Relaxed surfaces of TiPt8 (I4/mmm)

Miller indices refer to the conventional cell with roughly a = 8.3 Å, c = 3.9 Å. A slab's termination, or an adsorbate's site, needn't be the most stable one. Unless it was free, the lattice is the bulk crystal's, which may come from another functional.

A (301) slab with Pt18 beyond the crystal's formula (Pt42Ti3), relaxed in r2SCAN:
45
Lattice="8.3216 0 0 4.1286 7.2253 0 0 0 23.8376" pbc="T T F"
Pt 2.758 1.601 7.315
Pt 5.518 1.605 7.35
Pt 8.293 1.57 7.361
Pt 4.132 3.994 7.35
Pt 6.893 4 7.41
Pt 9.678 4.007 7.432
Pt 5.478 6.421 7.361
Pt 8.28 6.415 7.432
Pt 11.075 6.427 7.38
Ti 0.011 0.007 9.543
Pt 2.713 0.009 9.65
Pt 1.353 2.351 9.65
Pt 4.136 2.4 9.662
Pt 6.949 2.373 9.694
Pt 8.309 4.822 9.742
Pt 5.508 4.856 9.694
Pt 11.082 4.859 9.7
Pt 9.717 7.212 9.7
Pt 1.374 0.797 11.881
Pt 4.193 0.775 11.919
Pt 6.95 0.757 11.87
Pt 2.753 3.256 11.919
Ti 9.698 5.628 11.919
Pt 4.106 5.658 11.87
Pt 5.572 3.234 11.957
Pt 8.317 3.273 11.967
Pt 6.968 5.598 11.967
Pt 8.318 1.658 14.144
Pt 9.679 4.044 14.137
Pt 5.566 6.4 14.144
Pt 8.313 6.397 14.137
Pt 11.087 6.434 14.096
Pt 2.809 1.63 14.175
Pt 5.592 1.68 14.187
Pt 4.233 4.022 14.187
Ti 6.934 4.024 14.294
Pt 0.053 0.031 16.428
Pt 5.589 0.024 16.405
Pt 2.794 4.841 16.405
Pt 2.814 0.036 16.487
Pt 1.428 2.425 16.487
Pt 4.187 2.43 16.522
Pt 6.974 2.461 16.476
Pt 5.596 4.834 16.476
Pt 8.32 4.829 16.457

A (301) slab with Pt18 beyond the crystal's formula (Pt82Ti8), relaxed in r2SCAN:
90
Lattice="8.3216 0 0 0.0645 14.4505 0 0 0 23.8376" pbc="T T F"
Pt 8.303 3.239 7.347
Pt 1.34 5.635 7.342
Pt 2.826 12.85 7.312
Pt 1.365 0.781 7.363
Pt 4.137 0.787 7.436
Pt 6.949 0.804 7.378
Pt 2.762 3.241 7.417
Pt 5.558 3.213 7.437
Pt 4.215 5.666 7.35
Pt 2.822 8.019 7.374
Pt 5.549 8.031 7.356
Pt 8.351 8.043 7.436
Pt 6.961 10.444 7.415
Pt 1.439 10.471 7.433
Pt 4.189 10.479 7.355
Pt 5.597 12.845 7.356
Pt 8.352 12.881 7.363
Ti 6.968 5.617 7.515
Ti 4.19 7.232 9.535
Ti 0.073 14.44 9.537
Pt 8.331 4.82 9.616
Pt 5.556 4.871 9.603
Pt 6.913 7.21 9.598
Pt 5.584 0.01 9.7
Pt 1.379 2.365 9.686
Pt 4.173 2.399 9.738
Pt 6.955 2.356 9.694
Pt 2.823 4.849 9.682
Pt 1.469 7.242 9.689
Pt 0.054 9.636 9.742
Pt 2.826 9.596 9.699
Pt 5.577 9.6 9.694
Pt 1.416 12.099 9.658
Pt 4.199 12.052 9.671
Pt 7.013 12.076 9.697
Pt 2.775 14.44 9.663
Ti 5.569 1.597 11.919
Pt 8.297 1.566 11.867
Pt 6.949 3.976 11.902
Pt 0.063 6.449 11.902
Pt 5.575 6.424 11.856
Pt 2.827 6.465 11.861
Ti 1.441 8.823 11.919
Pt 4.174 8.796 11.868
Pt 2.818 11.197 11.936
Pt 1.436 13.653 11.879
Pt 4.254 13.67 11.935
Pt 7.008 13.693 11.871
Pt 2.841 1.628 11.971
Pt 1.445 3.992 11.959
Pt 4.195 3.952 11.967
Pt 7.029 8.849 11.97
Pt 0.055 11.18 11.977
Pt 5.628 11.221 11.981
Pt 4.184 0.839 14.144
Pt 6.965 0.795 14.1
Pt 5.554 3.185 14.137
Pt 4.19 5.57 14.141
Pt 0.055 8.049 14.138
Pt 2.828 8.009 14.095
Pt 5.626 8.045 14.144
Pt 1.412 10.403 14.149
Pt 1.438 0.829 14.151
Pt 0.106 3.205 14.175
Pt 1.465 5.546 14.18
Pt 7.004 5.593 14.166
Pt 4.29 10.435 14.24
Pt 0.058 12.796 14.156
Pt 2.872 12.825 14.222
Pt 5.647 12.774 14.235
Ti 2.808 3.205 14.3
Ti 7.013 10.413 14.303
Ti 4.235 12.028 16.322
Pt 7.001 2.408 16.402
Pt 1.442 7.175 16.405
Pt 4.242 7.201 16.423
Pt 2.852 9.602 16.402
Pt 0.12 14.404 16.421
Pt 5.645 14.432 16.401
Pt 1.452 2.414 16.474
Pt 4.19 2.391 16.459
Pt 0.055 4.795 16.525
Pt 2.851 4.764 16.475
Pt 5.606 4.8 16.482
Pt 7.014 7.166 16.483
Pt 0.06 9.626 16.464
Pt 5.654 9.614 16.481
Pt 1.541 12.01 16.496
Pt 6.988 11.98 16.488
Pt 2.9 14.406 16.491

A (301) slab with Pt16 beyond the crystal's formula (Pt80Ti8), relaxed in r2SCAN:
88
Lattice="8.3216 0 0 0.0645 14.4505 0 0 0 23.8376" pbc="T T F"
Pt 1.373 0.772 7.37
Pt 4.158 0.784 7.448
Pt 6.968 0.777 7.395
Pt 0.018 3.211 7.405
Pt 2.779 3.215 7.429
Pt 1.42 5.614 7.405
Pt 4.148 5.669 7.417
Pt 2.822 8.038 7.395
Pt 5.536 8.038 7.412
Pt 1.443 10.463 7.443
Pt 4.185 10.491 7.36
Pt 6.961 10.46 7.428
Pt 0.085 12.879 7.365
Pt 5.558 12.856 7.359
Pt 5.572 3.207 7.476
Pt 0.038 8.032 7.474
Ti 2.843 12.838 7.528
Pt 8.305 4.835 9.578
Pt 5.581 4.883 9.57
Ti 4.212 7.222 9.555
Pt 6.914 7.185 9.569
Pt 4.211 12.05 9.646
Pt 1.436 12.095 9.625
Ti 0.069 14.443 9.561
Pt 2.794 14.429 9.625
Pt 5.6 0.01 9.706
Pt 1.39 2.369 9.703
Pt 4.186 2.41 9.749
Pt 6.96 2.368 9.699
Pt 2.826 4.843 9.714
Pt 1.458 7.233 9.696
Pt 0.05 9.623 9.748
Pt 2.834 9.594 9.705
Pt 5.585 9.594 9.709
Pt 7.021 12.07 9.699
Pt 5.571 6.429 11.829
Ti 5.569 1.597 11.919
Pt 8.298 1.567 11.871
Pt 6.944 3.982 11.896
Pt 0.049 6.439 11.891
Pt 2.815 6.476 11.868
Ti 1.441 8.823 11.919
Pt 4.171 8.802 11.874
Pt 2.832 11.206 11.947
Pt 1.451 13.644 11.87
Pt 4.259 13.663 11.942
Pt 7.013 13.68 11.877
Pt 2.841 1.628 11.967
Pt 1.43 4.001 11.967
Pt 4.19 3.965 11.961
Pt 7.032 8.843 11.963
Pt 0.067 11.169 11.969
Pt 5.632 11.216 12.009
Pt 1.427 0.825 14.135
Pt 4.179 0.827 14.139
Pt 6.952 0.785 14.088
Pt 5.539 3.185 14.132
Pt 4.182 5.575 14.139
Pt 2.832 8.022 14.09
Pt 0.048 8.052 14.133
Pt 5.618 8.051 14.129
Pt 1.423 10.412 14.142
Pt 8.377 12.802 14.124
Pt 0.087 3.217 14.213
Pt 1.446 5.551 14.213
Pt 6.992 5.596 14.192
Ti 2.812 3.202 14.277
Ti 6.991 10.423 14.283
Pt 4.289 10.46 14.269
Pt 2.898 12.81 14.26
Pt 5.622 12.762 14.267
Ti 0.038 4.807 16.31
Pt 4.17 2.417 16.443
Pt 6.98 2.411 16.39
Pt 1.438 7.182 16.394
Pt 4.242 7.185 16.409
Pt 0.059 9.607 16.442
Pt 2.843 9.613 16.364
Pt 5.667 9.607 16.426
Pt 1.462 12.031 16.432
Pt 7.055 11.976 16.421
Pt 0.102 14.431 16.408
Pt 2.864 14.434 16.433
Pt 5.631 14.438 16.361
Pt 1.444 2.423 16.467
Pt 2.797 4.766 16.472
Pt 5.645 4.789 16.478
Pt 7.018 7.155 16.477
